Relaxed structures from a DFT study of an N dangling bond (backed by three Al) near the interface of Al2O3 on Al0.25Ga0.75N(0001)

They can include metastable forms and reference structures, such as a clean host or a free molecule. Learned potentials proposed many of the starting structures, and made any amorphous part.

A periodic cell (Al142Ga112H7N150O158, charge +1, net moment 2 μB), relaxed in HSE06:
569
Lattice="11.037 11.47 0 -11.92 11.47 0 -0.3357 -0.4538 23.5157" pbc="T T T"
N -8.425 12.363 0.018
N 3.047 12.356 0.018
N 5.13 14.649 0.046
N 2.538 4 0.124
N -0.527 4.792 0.118
N -3.635 5.488 0.071
N 0.799 10.087 0.066
N 2.079 15.469 0.117
N -0.984 16.262 0.106
N -4.087 16.966 0.082
N 0.354 21.567 0.062
N 0.36 1.686 0.209
N 4.701 6.293 0.216
N -4.556 8.577 0.191
N 6.913 8.592 0.191
N -0.084 13.147 0.204
N -3.195 13.867 0.179
N 8.281 13.867 0.159
N 4.264 17.76 0.205
N 1.733 7.08 0.287
N -1.44 7.843 0.327
N -7.537 9.329 0.25
N 3.944 9.331 0.253
N -2.363 10.921 0.332
N 9.112 10.924 0.332
N 6.091 11.634 0.323
N 1.284 18.552 0.278
N -1.889 19.319 0.323
N -5.385 11.608 0.545
N -6.315 14.636 0.477
Al 4.728 12.929 0.731
Ga -9.744 13.65 0.743
Ga 1.742 13.65 0.727
Ga 6.902 15.186 0.691
Ga -1.008 3.006 0.759
Ga 4.26 4.528 0.842
Ga 1.209 5.259 0.812
Ga -1.912 5.999 0.81
Ga -4.942 6.75 0.782
Ga -8.923 10.614 0.76
Ga 2.562 10.627 0.761
Ga -0.519 11.335 0.812
Al -6.784 12.839 0.824
Ga -1.426 14.473 0.758
Ga -4.474 15.215 0.782
Ga 3.871 15.934 0.766
Ga 0.772 16.723 0.798
Ga -2.345 17.48 0.81
Ga -5.385 18.242 0.798
Al 3.036 19.038 0.845
Ga -0.094 19.824 0.849
Ga -0.97 22.812 0.814
Al 3.477 7.589 0.857
Ga 0.35 8.353 0.858
Ga -2.814 9.089 0.903
Ga 8.661 9.098 0.903
Al -5.819 9.782 0.879
Al 5.659 9.84 0.866
Al -3.609 12.185 0.914
Al 7.837 12.19 0.886
N -0.968 2.97 2.71
N -4.961 6.791 2.737
N 6.516 6.798 2.748
N 3.394 7.562 2.741
N -8.935 10.668 2.721
N 2.546 10.669 2.722
N -6.763 12.846 2.74
N 4.724 12.864 2.675
N -9.77 13.639 2.712
N 1.708 13.639 2.701
N -1.405 14.439 2.711
N -4.508 15.2 2.748
N 6.95 15.193 2.69
N 3.866 15.96 2.726
N 2.949 19.029 2.732
N 4.304 4.498 2.776
N 1.236 5.3 2.763
N -1.871 6.011 2.764
N 0.389 8.305 2.798
N -2.757 9.086 2.819
N 8.718 9.09 2.817
N -5.825 9.871 2.767
N 5.654 9.891 2.751
N -0.532 11.368 2.754
N 10.943 11.371 2.755
N -3.671 12.152 2.79
N 7.795 12.152 2.763
N 0.789 16.771 2.753
N -2.313 17.485 2.765
N -0.055 19.777 2.79
Al 6.055 11.655 3.341
Al 2.997 12.401 3.339
Ga 5.19 14.664 3.321
Ga 2.102 15.446 3.344
Ga 0.353 1.696 3.362
Ga 2.53 3.973 3.374
Ga -0.538 4.746 3.386
Ga -3.652 5.497 3.36
Ga 4.748 6.301 3.381
Al 1.676 7.045 3.382
Ga -1.413 7.802 3.388
Ga -4.523 8.562 3.417
Ga 6.948 8.585 3.413
Ga -7.624 9.359 3.357
Ga 3.862 9.372 3.354
Ga 0.807 10.114 3.403
Ga -2.308 10.877 3.408
Ga 9.156 10.89 3.397
Al -5.411 11.631 3.36
Al -8.502 12.389 3.371
Ga -0.075 13.165 3.36
Ga -3.169 13.939 3.389
Ga 8.286 13.945 3.357
Ga -6.282 14.663 3.352
Ga -0.973 16.218 3.385
Ga -4.085 16.99 3.387
Ga 4.305 17.751 3.353
Al 1.233 18.512 3.373
Ga -1.856 19.279 3.386
Ga 0.358 21.582 3.401
N 6.077 11.648 5.242
N 0.308 1.721 5.317
N -2.699 2.475 5.315
N 2.538 3.974 5.315
N -0.554 4.705 5.344
N -3.67 5.541 5.313
N -6.687 6.313 5.309
N 4.792 6.317 5.328
N 1.662 7.033 5.279
N -1.445 7.835 5.337
N -7.644 9.384 5.304
N 3.837 9.387 5.303
N -10.657 10.125 5.344
N 0.824 10.125 5.346
N 9.169 10.838 5.347
N -5.397 11.641 5.255
N -8.525 12.363 5.275
N 2.961 12.366 5.256
N -0.13 13.19 5.316
N -3.134 13.942 5.336
N -6.277 14.682 5.298
N 5.2 14.683 5.279
N 2.099 15.446 5.296
N -0.995 16.175 5.343
N -4.11 17.018 5.33
N 1.22 18.503 5.271
N -1.888 19.308 5.335
N -4.49 8.556 5.363
N 6.986 8.563 5.36
N -2.304 10.833 5.355
Ga -4.067 3.731 5.919
Ga 4.316 4.506 5.903
Ga -1.878 6.024 5.926
Al -4.951 6.8 5.914
Al 6.529 6.811 5.923
Ga -8.053 7.577 5.917
Ga 3.423 7.586 5.924
Ga 0.345 8.326 5.941
Al -2.744 9.08 5.939
Al 8.733 9.086 5.934
Ga -5.849 9.86 5.921
Ga 5.629 9.871 5.918
Al -8.934 10.625 5.934
Al 2.549 10.633 5.928
Ga -3.632 12.143 5.938
Ga 7.841 12.15 5.926
Ga -6.746 12.891 5.91
Ga 4.732 12.899 5.902
Ga 1.655 13.662 5.947
Ga -4.503 15.204 5.93
Ga 3.875 15.975 5.891
Ga -2.312 17.497 5.93
Ga -0.096 19.795 5.938
Ga -0.094 -0.083 5.965
Ga 2.088 2.19 5.961
Al -0.979 2.957 5.95
Ga 1.216 5.255 5.96
Ga -0.529 11.387 5.969
Al -1.411 14.427 5.957
Ga 0.781 16.722 5.951
N 4.269 4.496 7.839
N -4.946 6.805 7.8
N 6.534 6.81 7.805
N -2.725 9.098 7.833
N 8.753 9.1 7.828
N -8.913 10.604 7.83
N 2.566 10.609 7.827
N 3.828 15.965 7.832
N -0.059 -0.051 7.92
N 2.056 2.227 7.931
N -0.981 2.905 7.86
N -4.042 3.7 7.871
N 1.249 5.227 7.932
N -1.861 6.011 7.866
N -8.046 7.62 7.868
N 3.43 7.625 7.873
N 0.348 8.316 7.889
N -5.893 9.873 7.865
N 5.584 9.878 7.863
N -0.498 11.419 7.924
N -3.634 12.174 7.891
N 7.842 12.176 7.884
N -6.76 12.913 7.857
N 4.718 12.916 7.852
N 1.618 13.698 7.923
N -1.417 14.376 7.864
N -4.48 15.171 7.877
N 0.811 16.696 7.926
N -2.299 17.483 7.868
N -0.093 19.785 7.884
Ga -6.721 6.297 8.416
Ga 4.757 6.302 8.415
Ga -4.517 8.615 8.441
Ga 6.961 8.622 8.441
Ga -6.292 14.704 8.439
Ga 5.185 14.706 8.44
Al 0.326 1.688 8.546
Al -2.732 2.449 8.46
Al 2.57 3.971 8.483
Ga -0.574 4.718 8.508
Ga -3.638 5.522 8.469
Ga 1.678 7.055 8.511
Ga -1.421 7.792 8.508
Al -7.622 9.374 8.469
Al 3.856 9.381 8.471
Ga -10.672 10.093 8.535
Ga 0.81 10.095 8.54
Ga -2.281 10.884 8.505
Ga 9.193 10.887 8.5
Ga -5.417 11.658 8.504
Ga 6.059 11.664 8.502
Ga -8.525 12.389 8.51
Ga 2.956 12.393 8.511
Al -0.107 13.159 8.546
Al -3.167 13.918 8.462
Al 2.132 15.44 8.48
Ga -1.009 16.19 8.507
Ga -4.077 16.996 8.469
Ga 1.238 18.523 8.507
Ga -1.861 19.266 8.505
N -2.703 2.471 10.343
N -6.708 6.278 10.336
N 4.769 6.282 10.332
N -3.138 13.941 10.342
N 2.652 3.981 10.392
N -3.667 5.537 10.418
N -4.538 8.698 10.374
N 6.939 8.7 10.374
N -7.623 9.411 10.363
N 3.854 9.416 10.367
N 9.214 10.885 10.447
N -6.313 14.74 10.373
N 5.163 14.741 10.377
N 2.213 15.451 10.391
N -4.107 17.01 10.415
N 0.302 1.681 10.495
N -0.603 4.699 10.478
N 1.694 7.029 10.483
N -1.416 7.76 10.455
N -10.63 10.044 10.498
N 0.852 10.045 10.505
N -2.261 10.885 10.451
N -5.455 11.674 10.464
N 6.021 11.678 10.463
N -8.551 12.36 10.477
N 2.929 12.363 10.481
N -0.133 13.152 10.495
N -1.04 16.172 10.476
N 1.254 18.499 10.48
N -1.856 19.235 10.45
Ga -4.074 3.717 10.917
Ga 1.234 5.201 10.89
Ga -4.51 15.188 10.907
Ga 0.797 16.671 10.891
Al -1.023 2.933 11.041
Al 4.387 4.564 10.975
Ga -4.974 6.866 10.96
Ga 6.503 6.868 10.956
Ga -7.982 7.596 10.972
Ga 3.496 7.6 10.969
Ga -2.73 9.108 11.001
Ga 8.748 9.109 10.999
Al -5.884 9.906 10.985
Al 5.594 9.91 10.986
Ga -6.793 12.981 11.016
Ga 4.684 12.985 11.027
Al -1.455 14.405 11.037
Al 3.943 16.032 10.988
Ga 2.084 2.229 11.057
Ga 0.34 8.257 11.145
Al -8.926 10.597 11.099
Al 2.554 10.604 11.112
Ga -3.635 12.16 11.055
Ga 7.84 12.159 11.056
Ga 1.647 13.701 11.066
Ga -0.099 19.727 11.142
Ga -1.941 6.011 11.172
Ga -11.981 11.284 11.181
Ga -0.498 11.288 11.186
Ga -2.377 17.486 11.162
H -3.598 12.195 12.595
H 7.88 12.187 12.596
O 1.152 4.991 12.72
O 6.598 7.348 12.721
O -4.875 7.35 12.724
O -6.151 9.903 12.724
O 5.331 9.91 12.726
O -4.573 14.838 12.739
O -7.166 16.24 12.734
O 0.723 16.46 12.722
O -7.6 7.478 12.774
O 3.878 7.48 12.771
O -2.404 8.963 12.823
O -7.174 13.49 12.833
O 4.302 13.491 12.848
O 6.896 14.84 12.751
O 4.295 16.23 12.755
O -2.852 20.428 12.821
O -1.074 2.979 12.868
O -8.895 10.771 12.892
O 2.592 10.793 12.909
O -1.502 14.448 12.863
O 1.877 2.426 12.982
O -2.474 6.117 13.007
O 0.238 7.88 13.048
O -0.238 10.735 12.995
O 1.441 13.897 12.993
O -2.904 17.594 12.993
O -0.198 19.346 13.044
O -0.688 22.19 12.988
Al -3.317 7.652 13.555
Al -6.221 14.857 13.6
Al 5.253 14.854 13.628
Al -3.767 19.117 13.552
Al 0.514 3.558 13.654
Al -6.154 8.295 13.691
Al 5.321 8.296 13.687
Al -3.148 14.318 13.729
Al 0.082 15.029 13.665
Al -2.722 2.855 13.751
Al 4 6.036 13.788
Al 0.836 6.375 13.781
Al -7.323 10.732 13.821
Al 4.166 10.739 13.831
Al 3.556 17.51 13.8
Al 0.407 17.846 13.78
Al -0.898 9.199 13.943
Al -1.348 20.651 13.944
Al -8.588 13.626 13.96
Al 2.891 13.628 13.984
Al -10.339 11.14 14.174
Al 1.142 11.156 14.195
O -0.366 5.373 14.604
O 2.413 6.171 14.643
O -3.215 12.758 14.619
O 8.253 12.751 14.621
O -0.795 16.839 14.6
O 6.969 8.569 14.747
O 1.974 17.641 14.656
Al -2.147 5.712 14.793
O -4.509 8.565 14.752
O -6.353 11.861 14.793
O 5.107 11.87 14.819
O -7.774 15.015 14.8
Al -2.568 17.19 14.766
O -6.37 6.783 14.914
O 5.106 6.778 14.911
O -7.236 9.309 14.864
O 4.244 9.307 14.861
O 3.716 14.991 14.852
O -1.889 7.606 14.993
O -8.797 12.134 14.955
O 2.664 12.156 14.997
O -2.88 15.435 15.026
O -2.3 19.082 14.982
O 0.446 0.796 15.056
O -2.446 3.96 15.054
O 0.749 9.65 15.128
O -1.994 10.197 15.115
O 9.48 10.193 15.115
O 0.002 12.268 15.081
O -5.224 14.384 15.065
O 6.261 14.383 15.083
O 0.311 21.119 15.127
Al 9.728 11.912 15.248
Al -1.748 11.917 15.265
O 0.834 3.355 15.39
Al -4.861 12.56 15.417
Al 6.608 12.557 15.433
O 0.392 14.822 15.404
O -3.953 5.853 15.54
O -4.369 17.349 15.476
Al -3.463 9.541 15.834
Al 8.008 9.546 15.836
Al -4.965 7.242 16.006
Al 6.516 7.241 15.989
Al -4.392 15.63 16.122
Al -3.973 4.14 16.185
Al -0.125 4.747 16.326
Al -7.382 12.202 16.31
Al -0.56 16.213 16.326
Al 2.358 6.351 16.41
O -4.195 11.015 16.396
O 7.277 11.013 16.408
Al 4.075 12.225 16.355
Al 1.915 17.814 16.426
Al 0.53 1.935 16.524
Al 4.028 9.034 16.548
Al -7.563 15.337 16.532
Al -7.451 9.023 16.551
Al 0.1 13.402 16.565
Al 3.914 15.324 16.594
O -8.966 8.098 16.739
O 2.514 8.101 16.735
O -1.166 1.283 16.772
O -1.728 5.695 16.828
Al 0.984 9.112 16.777
O -1.621 12.755 16.789
O -2.175 17.167 16.819
Al 0.55 20.582 16.775
O 0.752 6.129 16.882
Al -1.839 7.476 16.911
O 0.302 17.603 16.885
Al -2.266 18.948 16.892
O -3.494 8.179 16.982
O -5.769 12.802 17.017
O 5.714 12.807 17.034
O -8.114 13.727 17.029
O -3.926 19.64 16.97
O 3.373 13.731 17.144
O -5.982 15.961 17.111
O -6.169 7.949 17.221
O 5.317 7.96 17.213
O 5.492 15.881 17.237
O 3.27 5.099 17.271
O -0.677 8.778 17.311
O -7.533 10.663 17.289
O 3.951 10.662 17.299
O 2.83 16.58 17.296
O -1.108 20.249 17.31
O -0.198 3.408 17.551
O -0.663 14.887 17.556
O -3.451 15.187 17.648
O -2.98 3.704 17.67
Al -4.757 11.75 17.911
Al 6.724 11.759 17.928
Al -1.864 2.383 17.95
O -10.399 12.776 17.965
O 1.051 12.807 18.017
Al -2.327 13.865 17.95
O -9.907 9.812 18.371
O 1.554 9.809 18.366
Al -2.84 16.725 18.546
Al -2.403 5.249 18.561
O 8.052 12.575 18.649
Al -8.827 13.643 18.616
O -3.462 12.594 18.658
Al 2.818 13.708 18.822
O -1.76 7.114 18.871
Al -6.415 7.587 18.943
Al 5.062 7.616 18.934
Al -6.016 16.113 18.889
O -2.195 18.59 18.868
Al -1.212 9.217 18.985
Al -1.651 20.667 18.983
O -5.589 10.72 19.083
O 5.898 10.716 19.091
Al -10.41 11.37 19.121
Al 1.066 11.388 19.11
Al 5.443 16.017 19.057
O 2.1 3.573 19.19
Al 2.931 5.216 19.207
O -2.813 10.033 19.223
O 8.679 10.02 19.225
Al -7.409 10.577 19.201
Al 4.076 10.578 19.212
O -0.651 10.932 19.205
O 1.655 15.064 19.224
Al 2.482 16.69 19.247
O -1.078 22.389 19.196
Al 0.261 3.381 19.341
O 4.655 5.944 19.26
O -7.741 8.735 19.262
O 3.732 8.742 19.267
O -7.108 14.732 19.319
Al -0.175 14.826 19.335
O 4.203 17.395 19.309
O 1.686 6.559 19.357
O 1.237 18.033 19.368
O -0.908 2.056 19.477
O -0.839 4.844 19.504
Al 1.936 8.368 19.526
O -8.528 12.045 19.465
O 2.946 11.997 19.475
O -1.391 13.54 19.484
O 4.336 14.669 19.537
O -1.299 16.307 19.51
Al 1.501 19.834 19.53
O -3.954 5.116 19.579
Al -2.101 11.872 19.569
Al 9.399 11.86 19.571
O -4.421 16.603 19.555
Al -0.188 6.578 19.694
Al -4.39 9.619 19.739
Al 7.1 9.619 19.738
Al -0.63 18.042 19.698
O -4.995 8.024 19.811
O 6.48 8.029 19.816
O 0.111 8.429 19.959
O -0.324 19.902 19.962
O 1.136 11.122 21.025
O -10.321 11.15 21.026
Al -6.73 14.376 21.005
O 3.06 5.027 21.138
O 0.568 3.537 21.22
O -7.508 10.54 21.168
O 3.977 10.528 21.193
O 6.267 13.48 21.228
O 0.087 14.992 21.218
O 2.594 16.509 21.177
O -9.433 8.602 21.346
O 2.039 8.583 21.346
O -2.694 12.008 21.294
O 8.842 11.999 21.295
O -5.316 13.494 21.369
O 2.954 13.672 21.43
Al 4.774 14.328 21.423
O 5.343 16.151 21.427
O -2.542 3.764 21.48
Al -3.895 5.04 21.516
O -0.668 6.287 21.461
O -4.263 9.672 21.509
O 7.227 9.674 21.508
Al -8.702 11.866 21.547
O -8.387 13.728 21.474
O -3.037 15.222 21.474
O -6.173 16.096 21.455
Al -4.369 16.501 21.518
O -1.129 17.752 21.457
O -3.469 6.839 21.608
O 4.811 7.542 21.604
O -6.665 7.561 21.603
O -1.472 9.202 21.624
Al 0.466 9.517 21.631
Al 2.735 11.844 21.55
O -3.931 18.295 21.611
O -1.908 20.663 21.623
Al 0.031 20.996 21.628
Al -0.885 4.466 21.717
Al 1.785 15.024 21.745
Al -1.358 15.925 21.695
Al 2.263 3.565 21.757
Al -4.863 7.987 21.757
Al 6.609 7.993 21.76
Al -3.646 13.504 21.805
Al 7.881 13.51 21.78
Al 4.453 5.804 21.866
Al -7.808 8.933 21.895
Al 3.66 8.92 21.901
Al 4.018 17.283 21.852
Al -1.86 7.459 22.014
Al -2.755 10.396 22.028
Al 8.741 10.395 22.029
Al -2.313 18.925 22.011
H 0.018 1.209 22.706
H -0.423 12.674 22.7
H 1.36 6.657 22.784
H 5.782 11.162 22.814
H 0.921 18.121 22.774
